Relaxed structures from a DFT study of the fcc Ir(111) / 6.9 F atoms per nm² / fcc Ir(111) junction

They can include metastable forms and reference structures, such as a clean host or a free molecule. Learned potentials proposed many of the starting structures, and made any amorphous part.

The stack (F4Ir87), relaxed in r2SCAN under constraints:
91
Lattice="8.1564 0 0 -4.0782 7.0637 0 0 0 36" pbc="T T F"
Ir 0 1.57 6.5
Ir 2.719 1.57 6.5
Ir 5.438 1.57 6.5
Ir -1.359 3.924 6.5
Ir 1.359 3.924 6.5
Ir 4.078 3.924 6.5
Ir -2.719 6.279 6.5
Ir 0 6.279 6.5
Ir 2.719 6.279 6.5
Ir 1.359 0.785 8.72
Ir 4.078 0.785 8.72
Ir 6.797 0.785 8.72
Ir 0 3.139 8.72
Ir 2.719 3.139 8.72
Ir 5.438 3.139 8.72
Ir -1.359 5.494 8.72
Ir 1.359 5.494 8.72
Ir 4.078 5.494 8.72
Ir 1.349 2.353 10.911
Ir 4.063 2.364 10.919
Ir 6.788 2.356 10.925
Ir -0.012 4.688 10.909
Ir 2.719 4.706 10.927
Ir 5.429 4.713 10.94
Ir -4.072 7.057 10.92
Ir -1.368 7.06 10.924
Ir 1.376 7.056 10.9
Ir 5.455 1.566 13.03
Ir 0.044 6.282 12.995
Ir 0.027 1.588 13.171
Ir 2.706 1.57 13.155
Ir -1.345 3.934 13.201
Ir 1.37 3.931 13.176
Ir 4.055 3.904 13.197
Ir -2.693 6.294 13.191
Ir 2.721 6.275 13.171
F 0.221 6.175 15.01
F 4.905 1.189 15.137
Ir 6.961 0.745 15.401
Ir 1.374 0.806 15.4
Ir -0.005 3.132 15.403
Ir 2.65 3.194 15.411
Ir 4.006 5.494 15.385
Ir 5.37 3.195 15.469
Ir -1.55 5.389 15.508
F 1.309 5.749 16.926
F 4.319 0.564 17.15
Ir 1.331 2.354 17.612
Ir 8.075 0 17.663
Ir 6.746 2.289 17.651
Ir 4.053 2.465 17.725
Ir -0.191 4.607 17.695
Ir 2.793 4.667 17.685
Ir 5.365 4.686 17.718
Ir -1.559 6.957 17.704
Ir -0.066 1.545 19.875
Ir 2.666 1.54 19.882
Ir 5.383 1.529 19.891
Ir -1.426 3.89 19.909
Ir 1.293 3.923 19.877
Ir 3.999 3.911 19.922
Ir -2.802 6.261 19.914
Ir -0.063 6.255 19.903
Ir 2.63 6.282 19.872
Ir 1.288 0.762 22.126
Ir 4.01 0.761 22.107
Ir 6.73 0.764 22.113
Ir -0.072 3.117 22.117
Ir 2.65 3.117 22.132
Ir 5.367 3.115 22.125
Ir -1.43 5.469 22.133
Ir 1.291 5.475 22.107
Ir 4.007 5.471 22.123
Ir 1.29 2.332 24.319
Ir 4.008 2.332 24.319
Ir 6.727 2.332 24.319
Ir -0.07 4.687 24.319
Ir 2.649 4.687 24.319
Ir 5.368 4.687 24.319
Ir -1.429 7.041 24.319
Ir 1.29 7.041 24.319
Ir 4.008 7.041 24.319
Ir -0.07 1.548 26.539
Ir 2.649 1.548 26.539
Ir 5.368 1.548 26.539
Ir -1.429 3.902 26.539
Ir 1.29 3.902 26.539
Ir 4.008 3.902 26.539
Ir -2.789 6.257 26.539
Ir -0.07 6.257 26.539
Ir 2.649 6.257 26.539

The stack (F4Ir85), relaxed in r2SCAN under constraints:
89
Lattice="8.1564 0 0 -4.0782 7.0637 0 0 0 36" pbc="T T F"
Ir 0 1.57 6.5
Ir 2.719 1.57 6.5
Ir 5.438 1.57 6.5
Ir -1.359 3.924 6.5
Ir 1.359 3.924 6.5
Ir 4.078 3.924 6.5
Ir -2.719 6.279 6.5
Ir 0 6.279 6.5
Ir 2.719 6.279 6.5
Ir 1.359 0.785 8.72
Ir 4.078 0.785 8.72
Ir 6.797 0.785 8.72
Ir 0 3.139 8.72
Ir 2.719 3.139 8.72
Ir 5.438 3.139 8.72
Ir -1.359 5.494 8.72
Ir 1.359 5.494 8.72
Ir 4.078 5.494 8.72
Ir -0.001 0.003 10.915
Ir -1.358 2.354 10.924
Ir 1.355 2.352 10.925
Ir 4.076 2.35 10.932
Ir -2.72 4.715 10.919
Ir -0.002 4.716 10.92
Ir 2.717 4.716 10.92
Ir -1.364 7.061 10.92
Ir 1.362 7.06 10.92
Ir -1.357 3.925 13.119
Ir 1.352 3.926 13.12
Ir 4.075 3.925 13.125
Ir -0.004 1.578 13.188
Ir 2.713 1.58 13.156
Ir 5.437 1.581 13.155
Ir -2.715 6.289 13.155
Ir -0.003 6.293 13.151
Ir 2.71 6.29 13.155
Ir 4.075 0.722 15.334
Ir 2.686 3.124 15.336
Ir 5.462 3.125 15.336
Ir 4.076 5.526 15.273
Ir 1.366 0.774 15.358
Ir 6.786 0.773 15.358
Ir -0.004 3.116 15.381
Ir -1.393 5.483 15.36
Ir 1.386 5.485 15.361
F 1.414 0.761 17.497
F 6.731 0.759 17.496
F 4.074 1.58 17.491
Ir 4.073 3.588 17.503
Ir -1.405 3.878 17.502
Ir 1.394 3.881 17.501
F 4.073 5.625 17.476
Ir -0.004 6.084 17.507
Ir -0.004 3.102 19.628
Ir -1.399 5.47 19.647
Ir 1.393 5.472 19.646
Ir 4.075 0.699 19.68
Ir 1.363 0.761 19.663
Ir 6.788 0.761 19.662
Ir 2.686 3.11 19.671
Ir 5.461 3.11 19.672
Ir 4.076 5.506 19.742
Ir -0.004 1.562 21.834
Ir 2.716 1.562 21.862
Ir 5.434 1.562 21.863
Ir -1.356 3.911 21.895
Ir 1.349 3.911 21.894
Ir 4.074 3.913 21.893
Ir -2.717 6.272 21.866
Ir -0.004 6.274 21.875
Ir 2.711 6.272 21.865
Ir 1.358 2.341 24.068
Ir 4.077 2.341 24.068
Ir 6.796 2.341 24.068
Ir -0.001 4.695 24.068
Ir 2.718 4.695 24.068
Ir 5.436 4.695 24.068
Ir -1.361 7.05 24.068
Ir 1.358 7.05 24.068
Ir 4.077 7.05 24.068
Ir 1.358 0.771 26.288
Ir 4.077 0.771 26.288
Ir 6.796 0.771 26.288
Ir -0.001 3.126 26.288
Ir 2.718 3.126 26.288
Ir 5.436 3.126 26.288
Ir -1.361 5.48 26.288
Ir 1.358 5.48 26.288
Ir 4.077 5.48 26.288

The stack (F4Ir87), relaxed in r2SCAN under constraints:
91
Lattice="8.1564 0 0 -4.0782 7.0637 0 0 0 36" pbc="T T F"
Ir 0 1.57 6.5
Ir 2.719 1.57 6.5
Ir 5.438 1.57 6.5
Ir -1.359 3.924 6.5
Ir 1.359 3.924 6.5
Ir 4.078 3.924 6.5
Ir -2.719 6.279 6.5
Ir 0 6.279 6.5
Ir 2.719 6.279 6.5
Ir 1.359 0.785 8.72
Ir 4.078 0.785 8.72
Ir 6.797 0.785 8.72
Ir 0 3.139 8.72
Ir 2.719 3.139 8.72
Ir 5.438 3.139 8.72
Ir -1.359 5.494 8.72
Ir 1.359 5.494 8.72
Ir 4.078 5.494 8.72
Ir 6.765 2.339 10.906
Ir 1.348 2.359 10.872
Ir 4.093 2.361 10.916
Ir -0.004 4.739 10.905
Ir 2.734 4.719 10.931
Ir 5.433 4.71 10.918
Ir -1.361 7.045 10.916
Ir 4.076 7.042 10.932
Ir 1.367 7.058 10.948
Ir -0.02 1.588 13.009
Ir 2.691 1.587 12.953
Ir -1.333 3.909 13.024
Ir 1.334 3.935 13.009
Ir 5.409 1.552 13.238
Ir 0 6.314 13.237
Ir 4.088 3.886 13.295
Ir -2.678 6.288 13.297
Ir 2.718 6.278 13.3
F 2.44 1.731 14.956
F 0.035 1.764 15.074
F -1.06 3.752 15.075
F 1.209 3.798 15.075
Ir 1.402 7.042 15.497
Ir 4.35 2.427 15.644
Ir -2.718 4.709 15.618
Ir 2.875 4.731 15.633
Ir -1.285 6.793 15.645
Ir 4.138 6.918 15.632
Ir 4.165 0.736 17.7
Ir 1.445 0.741 17.782
Ir 6.886 0.736 17.766
Ir 2.798 3.088 17.781
Ir 5.58 3.058 17.783
Ir -1.217 5.411 17.782
Ir 1.447 5.44 17.766
Ir 4.163 5.445 17.822
Ir 0.098 3.082 17.856
Ir 0.1 1.511 19.998
Ir 2.818 1.513 19.99
Ir 5.538 1.516 19.999
Ir -1.246 3.86 20.012
Ir 1.46 3.867 19.997
Ir 4.189 3.864 20.004
Ir -2.61 6.214 20.002
Ir 0.097 6.221 19.998
Ir 2.814 6.225 20.001
Ir -1.258 2.29 22.242
Ir 1.462 2.297 22.232
Ir 4.179 2.293 22.237
Ir -2.61 4.649 22.202
Ir 0.109 4.657 22.243
Ir 2.818 4.651 22.202
Ir -3.977 7.009 22.201
Ir -1.254 7.009 22.237
Ir 1.456 7.009 22.231
Ir 1.463 0.728 24.426
Ir 4.182 0.728 24.426
Ir 6.901 0.728 24.426
Ir 0.104 3.083 24.426
Ir 2.822 3.083 24.426
Ir 5.541 3.083 24.426
Ir -1.256 5.437 24.426
Ir 1.463 5.437 24.426
Ir 4.182 5.437 24.426
Ir 0.104 1.513 26.646
Ir 2.822 1.513 26.646
Ir 5.541 1.513 26.646
Ir -1.256 3.868 26.646
Ir 1.463 3.868 26.646
Ir 4.182 3.868 26.646
Ir -2.615 6.222 26.646
Ir 0.104 6.222 26.646
Ir 2.822 6.222 26.646

The stack (F4Ir94), relaxed in r2SCAN under constraints:
98
Lattice="8.1564 0 0 -4.0782 7.0637 0 0 0 36" pbc="T T F"
Ir 0 1.57 6.5
Ir 2.719 1.57 6.5
Ir 5.438 1.57 6.5
Ir -1.359 3.924 6.5
Ir 1.359 3.924 6.5
Ir 4.078 3.924 6.5
Ir -2.719 6.279 6.5
Ir 0 6.279 6.5
Ir 2.719 6.279 6.5
Ir 1.359 0.785 8.72
Ir 4.078 0.785 8.72
Ir 6.797 0.785 8.72
Ir 0 3.139 8.72
Ir 2.719 3.139 8.72
Ir 5.438 3.139 8.72
Ir -1.359 5.494 8.72
Ir 1.359 5.494 8.72
Ir 4.078 5.494 8.72
Ir 1.355 2.355 10.932
Ir 4.083 2.352 10.919
Ir 6.792 2.351 10.92
Ir -2.713 4.704 10.921
Ir -0.001 4.713 10.92
Ir 2.719 4.71 10.924
Ir -1.355 7.059 10.919
Ir 1.361 7.061 10.915
Ir 4.073 7.061 10.926
Ir 2.717 1.567 13.126
Ir -1.348 3.915 13.149
Ir 4.08 3.925 13.121
Ir -2.721 6.272 13.121
Ir 0.007 1.559 13.156
Ir 5.449 1.567 13.155
Ir 1.368 3.918 13.156
Ir 0.006 6.267 13.155
Ir 2.725 6.271 13.189
Ir 1.329 0.764 15.339
Ir 4.103 0.768 15.274
Ir -0.056 3.168 15.338
Ir 2.718 3.168 15.337
Ir 6.79 0.795 15.358
Ir 5.412 3.114 15.358
Ir -1.352 5.522 15.358
Ir 1.344 5.49 15.358
Ir 4.057 5.501 15.381
F 4.201 0.709 17.498
F 6.808 0.839 17.504
Ir 2.436 1.727 17.505
F 0.698 2.734 17.503
Ir 4.024 3.903 17.504
Ir -1.526 4.015 17.505
F 1.314 5.45 17.504
Ir -2.732 6.325 17.504
Ir 6.787 0.797 19.65
Ir 5.408 3.116 19.65
Ir -1.355 5.525 19.65
Ir 1.34 5.493 19.65
Ir 4.054 5.502 19.626
Ir 1.324 0.765 19.669
Ir 4.097 0.771 19.734
Ir -0.06 3.17 19.671
Ir 2.715 3.171 19.671
Ir 2.721 6.273 21.819
Ir 0.003 1.562 21.851
Ir 2.713 1.569 21.882
Ir 5.445 1.569 21.852
Ir -1.352 3.917 21.859
Ir 1.364 3.92 21.852
Ir 4.077 3.927 21.887
Ir -2.724 6.275 21.886
Ir 0.002 6.269 21.852
Ir 5.436 0 24.092
Ir 8.148 0 24.082
Ir 1.351 2.357 24.075
Ir 4.079 2.354 24.088
Ir 6.788 2.353 24.088
Ir -2.717 4.706 24.086
Ir -0.005 4.715 24.087
Ir 2.715 4.713 24.083
Ir -1.359 7.061 24.088
Ir 1.356 0.787 26.287
Ir 4.074 0.787 26.287
Ir 6.793 0.787 26.287
Ir -0.004 3.142 26.287
Ir 2.715 3.142 26.287
Ir 5.434 3.142 26.287
Ir -1.363 5.496 26.287
Ir 1.356 5.496 26.287
Ir 4.074 5.496 26.287
Ir -0.004 1.572 28.507
Ir 2.715 1.572 28.507
Ir 5.434 1.572 28.507
Ir -1.363 3.926 28.507
Ir 1.356 3.926 28.507
Ir 4.074 3.926 28.507
Ir -2.723 6.281 28.507
Ir -0.004 6.281 28.507
Ir 2.715 6.281 28.507

One of the parted halves (F4Ir50), relaxed in r2SCAN with the first 18 atoms held:
54
Lattice="8.1564 0 0 -4.0782 7.0637 0 0 0 36" pbc="T T F"
Ir 0 1.57 6.5
Ir 2.719 1.57 6.5
Ir 5.438 1.57 6.5
Ir -1.359 3.924 6.5
Ir 1.359 3.924 6.5
Ir 4.078 3.924 6.5
Ir -2.719 6.279 6.5
Ir 0 6.279 6.5
Ir 2.719 6.279 6.5
Ir 1.359 0.785 8.72
Ir 4.078 0.785 8.72
Ir 6.797 0.785 8.72
Ir 0 3.139 8.72
Ir 2.719 3.139 8.72
Ir 5.438 3.139 8.72
Ir -1.359 5.494 8.72
Ir 1.359 5.494 8.72
Ir 4.078 5.494 8.72
Ir 4.071 2.348 10.9
Ir 6.793 2.347 10.945
Ir 1.364 2.35 10.949
Ir 0.003 4.71 10.948
Ir 2.718 4.716 10.9
Ir 5.433 4.709 10.948
Ir -1.36 7.057 10.899
Ir 1.359 7.057 10.9
Ir 4.073 7.059 10.902
Ir -0.012 1.559 13.142
Ir 5.425 1.561 13.122
Ir 4.065 3.907 13.118
Ir -2.717 6.272 13.141
Ir -0.014 6.276 13.146
Ir 2.701 1.571 13.172
Ir -1.371 3.917 13.153
Ir 1.354 3.923 13.161
Ir 2.717 6.279 13.152
Ir 4.076 0.802 15.297
Ir 1.368 0.784 15.363
Ir 6.794 0.796 15.399
Ir 0.041 3.142 15.373
Ir 2.725 3.114 15.383
Ir 5.424 3.095 15.399
Ir -1.311 5.521 15.396
Ir 1.352 5.532 15.397
Ir 4.074 5.499 15.361
Ir -1.281 2.501 17.443
Ir -2.669 4.663 17.431
Ir 2.723 4.675 17.41
Ir 0.057 4.723 17.461
Ir 4.057 6.993 17.485
F -0.066 1.511 18.818
F -2.978 5.999 18.988
F 2.753 4.161 19.224
F 0.059 5.066 19.316

One of the parted halves (F4Ir41), relaxed in r2SCAN with the first 18 atoms held:
45
Lattice="8.1564 0 0 -4.0782 7.0637 0 0 0 36" pbc="T T F"
Ir 2.532 0.105 24.309
Ir 5.25 0.105 24.309
Ir 7.969 0.105 24.309
Ir 1.172 2.46 24.309
Ir 3.891 2.46 24.309
Ir 6.61 2.46 24.309
Ir -0.187 4.814 24.309
Ir 2.532 4.814 24.309
Ir 5.25 4.814 24.309
Ir -0.187 1.675 26.528
Ir 2.532 1.675 26.528
Ir 5.25 1.675 26.528
Ir -1.547 4.03 26.528
Ir 1.172 4.03 26.528
Ir 3.891 4.03 26.528
Ir -2.906 6.384 26.528
Ir -0.187 6.384 26.528
Ir 2.532 6.384 26.528
F 0.172 0.38 15.948
F 6.114 2.175 16.032
F -1.668 5.189 16.238
F 1.15 5.532 16.457
Ir 7.975 0.172 17.787
Ir 6.592 2.453 17.835
Ir -0.248 4.739 17.759
Ir 5.199 4.833 17.817
Ir 2.64 4.975 17.805
Ir 1.192 4.037 19.84
Ir 3.86 3.991 19.846
Ir -0.152 1.688 19.861
Ir 5.231 1.669 19.882
Ir -1.544 4.032 19.891
Ir -2.901 6.444 19.857
Ir -0.188 6.402 19.89
Ir 2.514 6.425 19.877
Ir 2.545 1.685 19.957
Ir 1.178 0.881 22.116
Ir 3.904 0.88 22.089
Ir 6.614 0.882 22.104
Ir 2.536 3.239 22.132
Ir 5.247 3.238 22.132
Ir -0.187 3.251 22.1
Ir -1.551 5.6 22.116
Ir 1.172 5.589 22.121
Ir 3.887 5.595 22.115

One of the parted halves (F3Ir50), relaxed in r2SCAN with the first 18 atoms held:
53
Lattice="8.1564 0 0 -4.0782 7.0637 0 0 0 36" pbc="T T F"
Ir 0 1.57 6.5
Ir 2.719 1.57 6.5
Ir 5.438 1.57 6.5
Ir -1.359 3.924 6.5
Ir 1.359 3.924 6.5
Ir 4.078 3.924 6.5
Ir -2.719 6.279 6.5
Ir 0 6.279 6.5
Ir 2.719 6.279 6.5
Ir 1.359 0.785 8.72
Ir 4.078 0.785 8.72
Ir 6.797 0.785 8.72
Ir 0 3.139 8.72
Ir 2.719 3.139 8.72
Ir 5.438 3.139 8.72
Ir -1.359 5.494 8.72
Ir 1.359 5.494 8.72
Ir 4.078 5.494 8.72
Ir 1.363 2.347 10.944
Ir 6.793 2.347 10.944
Ir 4.068 2.353 10.9
Ir 0 4.711 10.946
Ir 2.717 4.712 10.9
Ir -1.363 7.062 10.902
Ir 1.36 7.054 10.904
Ir 4.073 7.053 10.901
Ir 5.432 4.709 10.951
Ir -0.013 1.568 13.149
Ir 5.423 1.561 13.118
Ir 4.069 3.913 13.129
Ir -2.715 6.276 13.129
Ir 2.725 6.277 13.145
Ir 2.706 1.571 13.168
Ir -1.374 3.919 13.153
Ir 1.354 3.923 13.154
Ir -0.018 6.267 13.166
Ir 4.071 0.808 15.301
Ir 6.778 0.77 15.35
Ir 0.043 3.105 15.347
Ir 1.349 5.542 15.339
Ir 1.384 0.786 15.361
Ir 2.738 3.118 15.377
Ir 5.413 3.109 15.408
Ir -1.32 5.513 15.443
Ir 4.118 5.496 15.424
Ir -1.316 2.374 17.412
Ir 0.113 4.591 17.413
Ir 2.662 4.816 17.418
Ir 8.031 0.042 17.488
Ir -2.612 4.593 17.492
F -2.908 6.092 18.887
F -0.33 1.446 19.016
F 1.455 4.231 19.022

One of the parted halves (FIr36), relaxed in r2SCAN with the first 18 atoms held:
37
Lattice="8.1564 0 0 -4.0782 7.0637 0 0 0 36" pbc="T T F"
Ir 2.532 0.105 24.309
Ir 5.25 0.105 24.309
Ir 7.969 0.105 24.309
Ir 1.172 2.46 24.309
Ir 3.891 2.46 24.309
Ir 6.61 2.46 24.309
Ir -0.187 4.814 24.309
Ir 2.532 4.814 24.309
Ir 5.25 4.814 24.309
Ir -0.187 1.675 26.528
Ir 2.532 1.675 26.528
Ir 5.25 1.675 26.528
Ir -1.547 4.03 26.528
Ir 1.172 4.03 26.528
Ir 3.891 4.03 26.528
Ir -2.906 6.384 26.528
Ir -0.187 6.384 26.528
Ir 2.532 6.384 26.528
F 2.541 6.389 17.943
Ir 2.536 1.677 19.943
Ir -1.542 4.032 19.95
Ir 2.536 6.387 19.884
Ir -0.171 1.699 19.954
Ir 5.237 1.698 19.955
Ir 1.167 4.006 19.955
Ir 3.904 4.007 19.955
Ir -2.877 6.386 19.954
Ir -0.21 6.391 19.955
Ir 1.172 0.89 22.126
Ir 3.896 0.89 22.128
Ir 6.612 0.876 22.096
Ir -0.185 3.247 22.136
Ir 2.534 3.249 22.128
Ir 5.254 3.247 22.137
Ir -1.544 5.6 22.136
Ir 1.191 5.61 22.096
Ir 3.88 5.608 22.096

One of the parted halves (F4Ir41), relaxed in r2SCAN with the first 18 atoms held:
45
Lattice="8.1564 0 0 -4.0782 7.0637 0 0 0 36" pbc="T T F"
Ir 2.532 0.105 24.309
Ir 5.25 0.105 24.309
Ir 7.969 0.105 24.309
Ir 1.172 2.46 24.309
Ir 3.891 2.46 24.309
Ir 6.61 2.46 24.309
Ir -0.187 4.814 24.309
Ir 2.532 4.814 24.309
Ir 5.25 4.814 24.309
Ir -0.187 1.675 26.528
Ir 2.532 1.675 26.528
Ir 5.25 1.675 26.528
Ir -1.547 4.03 26.528
Ir 1.172 4.03 26.528
Ir 3.891 4.03 26.528
Ir -2.906 6.384 26.528
Ir -0.187 6.384 26.528
Ir 2.532 6.384 26.528
F 0.185 0.385 15.951
F 6.122 2.175 16.03
F -1.669 5.189 16.237
F 1.149 5.539 16.461
Ir 7.979 0.171 17.787
Ir 6.592 2.452 17.836
Ir -0.25 4.74 17.759
Ir 5.199 4.831 17.817
Ir 2.64 4.977 17.804
Ir 1.192 4.037 19.839
Ir 3.859 3.991 19.845
Ir -0.152 1.687 19.862
Ir 5.231 1.669 19.882
Ir -1.545 4.032 19.891
Ir -2.901 6.444 19.858
Ir -0.187 6.402 19.889
Ir 2.514 6.425 19.877
Ir 2.545 1.685 19.957
Ir 1.178 0.881 22.116
Ir 3.904 0.88 22.089
Ir 6.614 0.882 22.104
Ir 2.536 3.239 22.133
Ir 5.248 3.238 22.132
Ir -0.187 3.25 22.099
Ir -1.551 5.601 22.116
Ir 1.171 5.588 22.122
Ir 3.886 5.595 22.115

One of the parted halves (F4Ir50), relaxed in r2SCAN with the first 18 atoms held:
54
Lattice="8.1564 0 0 -4.0782 7.0637 0 0 0 36" pbc="T T F"
Ir 0 1.57 6.5
Ir 2.719 1.57 6.5
Ir 5.438 1.57 6.5
Ir -1.359 3.924 6.5
Ir 1.359 3.924 6.5
Ir 4.078 3.924 6.5
Ir -2.719 6.279 6.5
Ir 0 6.279 6.5
Ir 2.719 6.279 6.5
Ir 1.359 0.785 8.72
Ir 4.078 0.785 8.72
Ir 6.797 0.785 8.72
Ir 0 3.139 8.72
Ir 2.719 3.139 8.72
Ir 5.438 3.139 8.72
Ir -1.359 5.494 8.72
Ir 1.359 5.494 8.72
Ir 4.078 5.494 8.72
Ir 6.79 2.349 10.943
Ir 1.364 2.35 10.943
Ir 4.069 2.352 10.901
Ir 0.002 4.713 10.947
Ir 2.714 4.709 10.897
Ir 5.433 4.71 10.949
Ir -1.36 7.06 10.906
Ir 1.358 7.053 10.904
Ir 4.066 7.055 10.906
Ir -0.01 1.562 13.129
Ir 5.425 1.565 13.113
Ir 4.071 3.918 13.123
Ir -2.701 6.28 13.132
Ir 2.707 1.577 13.176
Ir -1.372 3.916 13.154
Ir 1.351 3.91 13.156
Ir -0.008 6.262 13.175
Ir 2.725 6.279 13.157
Ir 4.079 0.815 15.303
Ir 1.371 0.802 15.356
Ir 6.766 0.777 15.351
Ir 2.74 3.129 15.377
Ir 5.425 3.109 15.388
Ir 0.062 3.158 15.39
Ir -1.325 5.548 15.418
Ir 1.356 5.514 15.36
Ir 4.09 5.526 15.379
Ir -1.311 2.381 17.398
Ir 5.449 4.605 17.444
Ir 8.004 0.026 17.484
Ir -0.107 4.637 17.507
Ir 2.808 4.723 17.467
F 0.24 6.221 18.531
F 1.609 3.877 18.789
F -2.986 6.083 18.898
F -0.349 1.43 19.003

One of the parted halves (Ir36), relaxed in r2SCAN with the first 18 atoms held:
36
Lattice="8.1564 0 0 -4.0782 7.0637 0 0 0 36" pbc="T T F"
Ir 2.532 0.105 24.309
Ir 5.25 0.105 24.309
Ir 7.969 0.105 24.309
Ir 1.172 2.46 24.309
Ir 3.891 2.46 24.309
Ir 6.61 2.46 24.309
Ir -0.187 4.814 24.309
Ir 2.532 4.814 24.309
Ir 5.25 4.814 24.309
Ir -0.187 1.675 26.528
Ir 2.532 1.675 26.528
Ir 5.25 1.675 26.528
Ir -1.547 4.03 26.528
Ir 1.172 4.03 26.528
Ir 3.891 4.03 26.528
Ir -2.906 6.384 26.528
Ir -0.187 6.384 26.528
Ir 2.532 6.384 26.528
Ir -0.186 1.675 19.946
Ir 2.532 1.675 19.947
Ir 5.251 1.676 19.946
Ir -1.546 4.03 19.947
Ir 1.173 4.03 19.947
Ir 3.892 4.03 19.946
Ir -2.905 6.385 19.946
Ir -0.186 6.384 19.946
Ir 2.532 6.384 19.946
Ir 1.173 0.891 22.123
Ir 3.892 0.891 22.124
Ir 6.611 0.891 22.124
Ir -0.186 3.245 22.124
Ir 2.533 3.245 22.124
Ir 5.252 3.245 22.124
Ir -1.546 5.6 22.124
Ir 1.173 5.6 22.124
Ir 3.892 5.6 22.124

One of the parted halves (FIr46), relaxed in r2SCAN with the first 18 atoms held:
47
Lattice="8.1564 0 0 -4.0782 7.0637 0 0 0 36" pbc="T T F"
Ir 0 1.57 6.5
Ir 2.719 1.57 6.5
Ir 5.438 1.57 6.5
Ir -1.359 3.924 6.5
Ir 1.359 3.924 6.5
Ir 4.078 3.924 6.5
Ir -2.719 6.279 6.5
Ir 0 6.279 6.5
Ir 2.719 6.279 6.5
Ir 1.359 0.785 8.72
Ir 4.078 0.785 8.72
Ir 6.797 0.785 8.72
Ir 0 3.139 8.72
Ir 2.719 3.139 8.72
Ir 5.438 3.139 8.72
Ir -1.359 5.494 8.72
Ir 1.359 5.494 8.72
Ir 4.078 5.494 8.72
Ir 0.004 0.002 10.933
Ir 2.718 0.006 10.918
Ir 5.43 0.002 10.933
Ir -1.36 2.356 10.926
Ir 1.364 2.351 10.918
Ir 4.071 2.351 10.918
Ir -2.718 4.708 10.926
Ir -0.003 4.708 10.926
Ir 2.717 4.702 10.933
Ir 2.716 1.568 13.132
Ir -1.362 3.923 13.13
Ir 2.718 6.278 13.123
Ir -0.013 1.56 13.154
Ir 5.447 1.562 13.153
Ir 1.358 3.937 13.155
Ir 4.076 3.936 13.153
Ir -2.733 6.272 13.154
Ir 0.011 6.271 13.155
Ir 1.373 0.793 15.31
Ir 4.055 0.795 15.31
Ir 0.011 3.13 15.318
Ir 2.716 3.114 15.31
Ir 5.417 3.127 15.317
Ir -1.362 5.509 15.318
Ir 6.793 0.888 15.372
Ir 1.268 5.442 15.373
Ir 4.165 5.439 15.372
Ir 2.72 6.28 17.161
F 2.728 6.284 19.022

One of the parted halves (F3Ir40), relaxed in r2SCAN with the first 18 atoms held:
43
Lattice="8.1564 0 0 -4.0782 7.0637 0 0 0 36" pbc="T T F"
Ir 2.532 0.105 24.309
Ir 5.25 0.105 24.309
Ir 7.969 0.105 24.309
Ir 1.172 2.46 24.309
Ir 3.891 2.46 24.309
Ir 6.61 2.46 24.309
Ir -0.187 4.814 24.309
Ir 2.532 4.814 24.309
Ir 5.25 4.814 24.309
Ir -0.187 1.675 26.528
Ir 2.532 1.675 26.528
Ir 5.25 1.675 26.528
Ir -1.547 4.03 26.528
Ir 1.172 4.03 26.528
Ir 3.891 4.03 26.528
Ir -2.906 6.384 26.528
Ir -0.187 6.384 26.528
Ir 2.532 6.384 26.528
F 4.202 5.575 16.273
F 6.586 0.984 16.552
F 1.011 5.369 16.586
Ir 6.603 2.585 17.771
Ir -0.273 4.736 17.793
Ir 3.866 6.957 17.835
Ir 5.336 4.874 17.866
Ir -0.153 1.632 19.825
Ir 5.227 1.665 19.882
Ir -1.553 4.005 19.895
Ir 1.203 4.035 19.9
Ir 3.869 4.004 19.893
Ir -0.164 6.4 19.909
Ir 2.517 6.373 19.869
Ir -2.871 6.453 19.903
Ir 2.553 1.703 19.954
Ir 1.153 0.889 22.1
Ir 3.903 0.879 22.095
Ir 6.606 0.89 22.11
Ir -0.187 3.246 22.133
Ir 5.245 3.24 22.134
Ir 2.526 3.263 22.1
Ir -1.546 5.596 22.136
Ir 1.176 5.601 22.109
Ir 3.893 5.597 22.125
